Relaxed structures from a DFT study of AlCl3 adsorbed on β-Si3N4(0001) with 6.0 NH2 and 6.0 NH per nm²

They can include metastable forms and reference structures, such as a clean host or a free molecule. Learned potentials proposed many of the starting structures, and made any amorphous part.

A slab (AlCl3H45N69Si45), relaxed in r2SCAN+rVV10 with the first 60 atoms held:
163
Lattice="13.1581 0 0 -6.5791 11.3953 0 0 0 30" pbc="T T F"
H 10.907 0.976 5
H 6.859 1.361 5
H 1.971 1.461 5
H 4.328 4.775 5
H 0.28 5.159 5
H 8.55 5.26 5
H -2.251 8.573 5
H 6.859 8.957 5
H 1.971 9.058 5
H 4.546 1.866 5.36
H -0.657 2.727 5.36
H 9.268 3.005 5.359
H -2.033 5.664 5.36
H 5.922 6.525 5.36
H 2.689 6.803 5.359
H 4.546 9.463 5.36
H -0.657 10.323 5.36
H -3.89 10.602 5.359
N 8.772 0 6.197
Si 10.487 0.212 6.197
Si 7.731 1.379 6.197
Si 1.52 2.207 6.197
N -0.203 2.392 6.197
N 4.609 2.426 6.197
N 8.752 2.779 6.197
N 2.193 3.798 6.197
Si 3.908 4.011 6.197
Si 1.152 5.177 6.197
Si 8.099 6.006 6.197
N -1.97 6.225 6.197
N 6.376 6.191 6.197
N 2.173 6.577 6.197
N -4.386 7.597 6.197
Si -2.672 7.809 6.197
Si 7.731 8.975 6.197
Si 1.52 9.804 6.197
N -0.203 9.989 6.197
N 4.609 10.023 6.197
N -4.406 10.375 6.197
N 4.386 0 7.649
N 10.985 1.02 7.649
N 1.97 1.372 7.649
N 6.782 1.406 7.649
Si 5.059 1.591 7.649
Si -1.152 2.42 7.649
Si 9.251 3.586 7.649
N -2.193 3.799 7.649
N 4.406 4.818 7.649
N 0.203 5.205 7.649
N 8.549 5.171 7.649
Si -1.52 5.389 7.649
Si 5.427 6.218 7.649
Si 2.672 7.384 7.649
N 4.386 7.597 7.649
N -2.173 8.617 7.649
N 1.97 8.969 7.649
N 6.782 9.003 7.649
Si 5.059 9.188 7.649
Si -1.152 10.017 7.649
Si -3.908 11.183 7.649
N 8.77 0 9.128
Si 10.49 0.203 9.102
Si 7.736 1.389 9.104
Si 1.503 2.206 9.104
N -0.221 2.39 9.095
N 4.621 2.415 9.101
N 8.758 2.79 9.093
N 2.194 3.797 9.126
Si 3.911 3.997 9.091
Si 1.154 5.183 9.103
Si 8.09 6.006 9.101
N -1.962 6.211 9.094
N 6.363 6.191 9.09
N 2.184 6.585 9.102
N -4.385 7.597 9.127
Si -2.664 7.798 9.103
Si 7.742 8.988 9.101
Si 1.505 9.805 9.105
N -0.22 9.989 9.098
N 4.616 10.012 9.093
N -4.397 10.392 9.098
N 4.405 4.812 10.545
Si 5.419 6.221 10.54
N 10.989 1.001 10.555
N 1.951 1.384 10.559
N 6.797 1.418 10.561
Si 5.081 1.591 10.567
Si -1.166 2.408 10.558
Si 9.243 3.596 10.556
N 10.96 3.796 10.646
N 0.21 5.194 10.552
N 8.525 5.169 10.553
Si -1.508 5.381 10.556
Si 2.667 7.404 10.557
N 4.389 7.604 10.643
N -2.174 8.603 10.556
N 1.958 8.98 10.564
N 6.797 9.011 10.552
Si 5.081 9.191 10.55
Si -1.169 10.007 10.559
Si -3.916 11.206 10.562
N 4.385 0.008 10.66
N -0.166 2.411 11.94
N 8.748 2.721 11.937
N 6.419 6.235 11.939
N -2.022 6.252 11.932
N 2.163 6.524 11.937
N -0.165 10.004 11.943
N 4.57 10.056 11.933
N -4.418 10.329 11.939
Si 10.481 0.232 12.024
Si 7.722 1.358 12.032
Si 1.524 2.198 12.035
N 4.584 2.476 11.96
Si 3.857 4.008 11.968
Si 1.12 5.167 12.031
Si 8.127 6.001 12.02
Si -2.687 7.826 12.022
Si 7.725 8.963 12.019
Si 1.527 9.815 12.024
N 2.179 3.802 12.171
N 8.766 7.595 12.168
N 2.201 11.392 12.172
H 9.495 2.698 12.63
H -0.513 3.065 12.641
H -2.43 5.624 12.626
H 6.146 7.005 12.558
H -3.676 10.303 12.638
H -0.501 10.684 12.626
H 4.177 1.845 12.652
H 4.273 9.414 12.66
H 2.315 7.07 12.779
H 5.409 5.243 13.101
H 3.924 5.858 13.258
N 10.911 1.117 13.435
N 6.738 1.247 13.434
N 2.093 1.388 13.427
N 4.438 4.976 13.371
N 0.141 5.108 13.435
N 8.673 5.167 13.422
N -2.269 8.727 13.43
N 6.715 8.864 13.417
H 8.353 4.216 13.538
N 2.004 8.962 13.467
H 1.801 0.445 13.626
H 11.881 1.324 13.618
H -0.559 5.824 13.56
H -1.303 8.965 13.591
H 6.114 9.644 13.636
H 6.06 1.956 13.667
H 1.328 8.329 13.877
H 2.367 9.553 14.203
H 7.2 0.917 14.269
H 10.406 0.896 14.281
H 2.275 1.924 14.262
H 0.647 4.928 14.293
H 8.522 5.68 14.282
H -2.728 8.437 14.282
H 7.148 8.491 14.251
Al 4.388 4.678 15.265
Cl 4.442 2.593 15.675
Cl 2.573 5.609 15.897
Cl 6.113 5.714 15.973

A slab (AlCl3H45N69Si45), relaxed in r2SCAN+rVV10 with the first 60 atoms held:
163
Lattice="13.1581 0 0 -6.5791 11.3953 0 0 0 30" pbc="T T F"
H 10.907 0.976 5
H 6.859 1.361 5
H 1.971 1.461 5
H 4.328 4.775 5
H 0.28 5.159 5
H 8.55 5.26 5
H -2.251 8.573 5
H 6.859 8.957 5
H 1.971 9.058 5
H 4.546 1.866 5.36
H -0.657 2.727 5.36
H 9.268 3.005 5.359
H -2.033 5.664 5.36
H 5.922 6.525 5.36
H 2.689 6.803 5.359
H 4.546 9.463 5.36
H -0.657 10.323 5.36
H -3.89 10.602 5.359
N 8.772 0 6.197
Si 10.487 0.212 6.197
Si 7.731 1.379 6.197
Si 1.52 2.207 6.197
N -0.203 2.392 6.197
N 4.609 2.426 6.197
N 8.752 2.779 6.197
N 2.193 3.798 6.197
Si 3.908 4.011 6.197
Si 1.152 5.177 6.197
Si 8.099 6.006 6.197
N -1.97 6.225 6.197
N 6.376 6.191 6.197
N 2.173 6.577 6.197
N -4.386 7.597 6.197
Si -2.672 7.809 6.197
Si 7.731 8.975 6.197
Si 1.52 9.804 6.197
N -0.203 9.989 6.197
N 4.609 10.023 6.197
N -4.406 10.375 6.197
N 4.386 0 7.649
N 10.985 1.02 7.649
N 1.97 1.372 7.649
N 6.782 1.406 7.649
Si 5.059 1.591 7.649
Si -1.152 2.42 7.649
Si 9.251 3.586 7.649
N -2.193 3.799 7.649
N 4.406 4.818 7.649
N 0.203 5.205 7.649
N 8.549 5.171 7.649
Si -1.52 5.389 7.649
Si 5.427 6.218 7.649
Si 2.672 7.384 7.649
N 4.386 7.597 7.649
N -2.173 8.617 7.649
N 1.97 8.969 7.649
N 6.782 9.003 7.649
Si 5.059 9.188 7.649
Si -1.152 10.017 7.649
Si -3.908 11.183 7.649
Si 10.492 0.2 9.105
Si 7.737 1.387 9.102
Si 1.513 2.206 9.103
N -0.216 2.397 9.102
N 4.619 2.412 9.095
N 8.758 2.79 9.093
N 2.194 3.8 9.126
Si 3.917 3.997 9.104
Si 1.162 5.187 9.091
Si 8.082 6.009 9.101
N -1.964 6.214 9.09
N 6.356 6.19 9.098
N 2.177 6.593 9.101
N -4.387 7.598 9.127
Si -2.668 7.802 9.101
Si 7.737 8.988 9.103
Si 1.507 9.804 9.104
N -0.217 9.988 9.093
N 4.618 10.008 9.098
N -4.399 10.389 9.094
N 2.194 11.394 9.128
N 0.209 5.206 10.544
Si -1.518 5.381 10.54
N 10.981 1.004 10.564
N 1.976 1.384 10.551
N 6.797 1.419 10.555
Si 5.077 1.585 10.558
Si -1.166 2.406 10.557
Si 9.237 3.603 10.55
N 10.957 3.797 10.643
N 4.405 4.796 10.559
N 8.534 5.179 10.552
Si 5.412 6.2 10.563
Si 2.66 7.403 10.568
N -2.16 8.597 10.553
N 1.953 8.976 10.561
N 6.794 9.009 10.556
Si 5.076 9.178 10.559
Si -1.157 10.005 10.557
Si -3.907 11.197 10.556
N -2.188 11.392 10.647
N 4.379 7.591 10.661
N -0.153 2.409 11.937
N 4.574 2.449 11.94
N 8.743 2.729 11.933
N -2.03 6.24 11.939
N 6.422 6.202 11.94
N -0.152 10.013 11.937
N 4.577 10.049 11.943
N -4.404 10.316 11.932
Si 10.473 0.213 12.024
Si 7.716 1.364 12.024
Si 1.545 2.185 12.031
Si 3.914 4.019 12.035
Si 1.18 5.134 11.968
Si 8.112 6.006 12.02
N 2.142 6.53 11.96
Si -2.682 7.836 12.02
Si 7.724 8.954 12.022
Si 1.541 9.807 12.032
N 8.771 0.008 12.171
N 2.197 3.784 12.17
N -4.382 7.592 12.167
H 4.181 1.822 12.641
H -2.56 5.619 12.558
H 6.073 6.858 12.638
H 4.156 9.418 12.626
H -3.655 10.276 12.625
H -0.506 10.671 12.631
H 9.446 2.794 12.661
H 2.892 6.495 12.653
H -0.702 2.26 12.778
H -0.667 5.858 13.102
H -0.454 4.264 13.257
N 6.735 1.293 13.436
N 2.085 1.365 13.434
N 4.329 4.916 13.428
N 0.051 5.152 13.371
N 8.702 5.182 13.417
N -2.233 8.725 13.423
N 6.735 8.864 13.43
N 2.13 9.011 13.435
N 10.974 1.05 13.468
H -1.249 8.922 13.54
H 1.816 0.4 13.556
H 6.072 2.03 13.62
H 8.326 4.273 13.639
H 5.291 5.136 13.63
H 6.045 9.581 13.591
H 1.854 8.071 13.671
H 11.858 0.777 13.881
H 10.28 1.075 14.202
H 8.812 5.745 14.25
H 7.18 0.965 14.28
H 1.986 1.891 14.293
H 3.772 4.804 14.262
H -2.603 8.338 14.282
H 7.215 8.61 14.282
H 2.188 9.579 14.268
Al 0.334 5.256 15.265
Cl 2.107 6.352 15.677
Cl 0.446 3.219 15.898
Cl -1.431 6.222 15.974

A slab (AlCl3H45N69Si45), relaxed in r2SCAN+rVV10 with the first 60 atoms held:
163
Lattice="13.1581 0 0 -6.5791 11.3953 0 0 0 30" pbc="T T F"
H 10.907 0.976 5
H 6.859 1.361 5
H 1.971 1.461 5
H 4.328 4.775 5
H 0.28 5.159 5
H 8.55 5.26 5
H -2.251 8.573 5
H 6.859 8.957 5
H 1.971 9.058 5
H 4.546 1.866 5.36
H -0.657 2.727 5.36
H 9.268 3.005 5.359
H -2.033 5.664 5.36
H 5.922 6.525 5.36
H 2.689 6.803 5.359
H 4.546 9.463 5.36
H -0.657 10.323 5.36
H -3.89 10.602 5.359
N 8.772 0 6.197
Si 10.487 0.212 6.197
Si 7.731 1.379 6.197
Si 1.52 2.207 6.197
N -0.203 2.392 6.197
N 4.609 2.426 6.197
N 8.752 2.779 6.197
N 2.193 3.798 6.197
Si 3.908 4.011 6.197
Si 1.152 5.177 6.197
Si 8.099 6.006 6.197
N -1.97 6.225 6.197
N 6.376 6.191 6.197
N 2.173 6.577 6.197
N -4.386 7.597 6.197
Si -2.672 7.809 6.197
Si 7.731 8.975 6.197
Si 1.52 9.804 6.197
N -0.203 9.989 6.197
N 4.609 10.023 6.197
N -4.406 10.375 6.197
N 4.386 0 7.649
N 10.985 1.02 7.649
N 1.97 1.372 7.649
N 6.782 1.406 7.649
Si 5.059 1.591 7.649
Si -1.152 2.42 7.649
Si 9.251 3.586 7.649
N -2.193 3.799 7.649
N 4.406 4.818 7.649
N 0.203 5.205 7.649
N 8.549 5.171 7.649
Si -1.52 5.389 7.649
Si 5.427 6.218 7.649
Si 2.672 7.384 7.649
N 4.386 7.597 7.649
N -2.173 8.617 7.649
N 1.97 8.969 7.649
N 6.782 9.003 7.649
Si 5.059 9.188 7.649
Si -1.152 10.017 7.649
Si -3.908 11.183 7.649
N 8.773 0.002 9.125
Si 10.493 0.202 9.103
Si 7.739 1.39 9.105
Si 1.506 2.212 9.09
N -0.219 2.387 9.101
N 4.61 2.413 9.101
N 8.76 2.793 9.098
N 2.191 3.799 9.122
Si 3.911 4.006 9.102
Si 1.159 5.192 9.102
Si 8.085 6.005 9.103
N -1.962 6.208 9.097
N 6.36 6.192 9.095
N 2.181 6.593 9.096
N 8.771 7.596 9.127
Si -2.666 7.793 9.101
Si 7.735 8.982 9.102
Si 1.51 9.806 9.102
N -0.216 9.988 9.093
N 4.618 10.012 9.095
N -4.4 10.386 9.09
N 1.967 1.377 10.543
N 4.392 4.821 10.55
Si -1.161 9.996 10.55
Si -3.901 11.19 10.539
N 10.986 1.003 10.559
N 6.798 1.41 10.564
Si 5.078 1.585 10.555
Si -1.162 2.399 10.568
Si 9.25 3.605 10.559
N 0.22 5.215 10.556
N 8.537 5.177 10.556
Si -1.498 5.383 10.56
Si 5.414 6.213 10.557
Si 2.668 7.404 10.56
N -2.174 8.598 10.553
N 1.952 8.977 10.555
N 6.796 9.025 10.557
Si 5.075 9.192 10.561
N -2.188 11.388 10.639
N -2.185 3.794 10.66
N 4.387 7.605 10.651
N 4.574 2.46 11.937
N 8.745 2.74 11.945
N 6.424 6.215 11.936
N -2.002 6.253 11.94
N 2.165 6.539 11.944
N -0.157 10.006 11.933
N 4.574 10.063 11.943
N -4.386 10.32 11.943
Si 10.473 0.232 12.029
Si 7.739 1.366 12.024
Si 1.544 2.257 11.964
N -0.147 2.385 11.962
Si 3.916 4.039 12.027
Si 1.141 5.176 12.028
Si 8.12 6.009 12.023
Si -2.678 7.816 12.02
Si 7.717 8.956 12.024
Si 1.54 9.8 12.025
N 2.206 3.812 12.145
N -4.384 7.602 12.169
N 2.186 11.389 12.162
H 9.508 2.683 12.622
H -2.4 5.624 12.636
H 2.904 6.514 12.644
H 6.077 6.874 12.633
H 4.201 9.429 12.647
H -3.578 10.17 12.555
H -0.491 3.057 12.65
H -0.583 10.552 12.674
H 5.051 2.092 12.759
H 1.889 0.316 13.117
H 3.15 1.322 13.212
N 10.858 1.154 13.43
N 2.132 1.298 13.367
N 4.345 4.893 13.447
N 0.157 5.058 13.428
N 8.695 5.199 13.43
N -2.256 8.734 13.418
N 6.734 8.903 13.436
N 2.087 8.991 13.44
N 6.766 1.413 13.467
H 8.434 4.239 13.589
H 5.307 5.139 13.617
H -0.509 5.789 13.622
H 1.778 8.051 13.632
H -1.282 8.867 13.643
H 6.111 9.681 13.604
H 11.824 1.288 13.686
H 6.655 2.311 13.918
H 6.966 0.722 14.176
H 10.329 0.894 14.252
H 3.855 4.621 14.29
H 0.626 4.736 14.266
H 8.686 5.739 14.283
H -2.797 8.55 14.252
H 7.242 8.686 14.283
H 2.158 9.545 14.281
Al 1.969 1.446 15.271
Cl 0.115 0.542 15.788
Cl 3.667 0.322 15.915
Cl 2.101 3.49 15.873

A slab (H45N69Si45), relaxed in r2SCAN+rVV10 with the first 60 atoms held:
159
Lattice="13.1581 0 0 -6.5791 11.3953 0 0 0 26" pbc="T T F"
H 10.907 0.976 5
H 6.859 1.361 5
H 1.971 1.461 5
H 4.328 4.775 5
H 0.28 5.159 5
H 8.55 5.26 5
H -2.251 8.573 5
H 6.859 8.957 5
H 1.971 9.058 5
H 4.546 1.866 5.36
H -0.657 2.727 5.36
H 9.268 3.005 5.359
H -2.033 5.664 5.36
H 5.922 6.525 5.36
H 2.689 6.803 5.359
H 4.546 9.463 5.36
H -0.657 10.323 5.36
H -3.89 10.602 5.359
N 8.772 0 6.197
Si 10.487 0.212 6.197
Si 7.731 1.379 6.197
Si 1.52 2.207 6.197
N -0.203 2.392 6.197
N 4.609 2.426 6.197
N 8.752 2.779 6.197
N 2.193 3.798 6.197
Si 3.908 4.011 6.197
Si 1.152 5.177 6.197
Si 8.099 6.006 6.197
N -1.97 6.225 6.197
N 6.376 6.191 6.197
N 2.173 6.577 6.197
N -4.386 7.597 6.197
Si -2.672 7.809 6.197
Si 7.731 8.975 6.197
Si 1.52 9.804 6.197
N -0.203 9.989 6.197
N 4.609 10.023 6.197
N -4.406 10.375 6.197
N 4.386 0 7.649
N 10.985 1.02 7.649
N 1.97 1.372 7.649
N 6.782 1.406 7.649
Si 5.059 1.591 7.649
Si -1.152 2.42 7.649
Si 9.251 3.586 7.649
N -2.193 3.799 7.649
N 4.406 4.818 7.649
N 0.203 5.205 7.649
N 8.549 5.171 7.649
Si -1.52 5.389 7.649
Si 5.427 6.218 7.649
Si 2.672 7.384 7.649
N 4.386 7.597 7.649
N -2.173 8.617 7.649
N 1.97 8.969 7.649
N 6.782 9.003 7.649
Si 5.059 9.188 7.649
Si -1.152 10.017 7.649
Si -3.908 11.183 7.649
N 8.772 0 9.131
Si 10.493 0.2 9.102
Si 7.738 1.39 9.102
Si 1.506 2.208 9.102
N -0.219 2.392 9.095
N 4.617 2.413 9.095
N 8.76 2.792 9.095
N 2.193 3.799 9.131
Si 3.914 3.999 9.102
Si 1.159 5.189 9.102
Si 8.085 6.007 9.102
N -1.961 6.212 9.095
N 6.36 6.19 9.095
N 2.181 6.591 9.095
N -4.386 7.597 9.131
Si -2.665 7.797 9.102
Si 7.738 8.987 9.102
Si 1.505 9.805 9.102
N -0.22 9.989 9.095
N 4.618 10.01 9.095
N -4.399 10.389 9.095
N 4.386 0.001 10.648
N 10.99 1.002 10.557
N 1.951 1.377 10.557
N 6.795 1.421 10.557
Si 5.075 1.587 10.556
Si -1.163 2.409 10.556
Si 9.246 3.602 10.556
N -2.193 3.799 10.648
N 4.412 4.8 10.557
N 0.216 5.218 10.557
N 8.531 5.175 10.557
Si -1.504 5.385 10.557
Si 5.416 6.206 10.557
Si 2.667 7.4 10.557
N 4.386 7.597 10.649
N -2.168 8.6 10.557
N 1.952 8.973 10.557
N 6.795 9.017 10.557
Si 5.075 9.184 10.556
Si -1.164 10.006 10.557
Si -3.912 11.199 10.556
N -0.158 2.421 11.938
N 4.562 2.451 11.939
N 8.754 2.725 11.938
N 6.422 6.22 11.939
N -2.017 6.251 11.938
N 2.174 6.524 11.939
N -0.158 10.02 11.938
N 4.561 10.049 11.938
N -4.405 10.322 11.938
Si 10.477 0.227 12.02
Si 7.724 1.363 12.019
Si 1.537 2.209 12.019
Si 3.898 4.024 12.02
Si 1.145 5.161 12.02
Si 8.117 6.008 12.02
Si -2.681 7.824 12.021
Si 7.723 8.96 12.02
Si 1.537 9.807 12.02
N 8.772 0.001 12.184
N 2.193 3.798 12.185
N -4.386 7.598 12.184
H 4.145 1.817 12.62
H 9.511 2.68 12.619
H -0.499 3.098 12.62
H -2.434 5.618 12.621
H 2.93 6.48 12.622
H 6.081 6.897 12.62
H 4.145 9.415 12.62
H -3.648 10.282 12.62
H -0.496 10.695 12.622
N 10.92 1.128 13.427
N 6.726 1.295 13.429
N 2.096 1.376 13.427
N 4.339 4.926 13.428
N 0.144 5.091 13.428
N 8.677 5.175 13.426
N -2.239 8.724 13.43
N 6.722 8.893 13.427
N 2.095 8.974 13.428
H 1.78 0.426 13.561
H 11.901 1.333 13.556
H 6.058 2.04 13.561
H 8.368 4.222 13.556
H 5.318 5.132 13.561
H -0.522 5.838 13.564
H 1.779 8.024 13.561
H -1.258 8.92 13.568
H 6.054 9.639 13.557
H 10.494 0.801 14.283
H 7.232 1.095 14.282
H 2.032 1.911 14.282
H 3.908 4.603 14.283
H 0.641 4.878 14.282
H 8.611 5.707 14.283
H -2.675 8.403 14.283
H 7.216 8.685 14.283
H 2.029 9.51 14.283
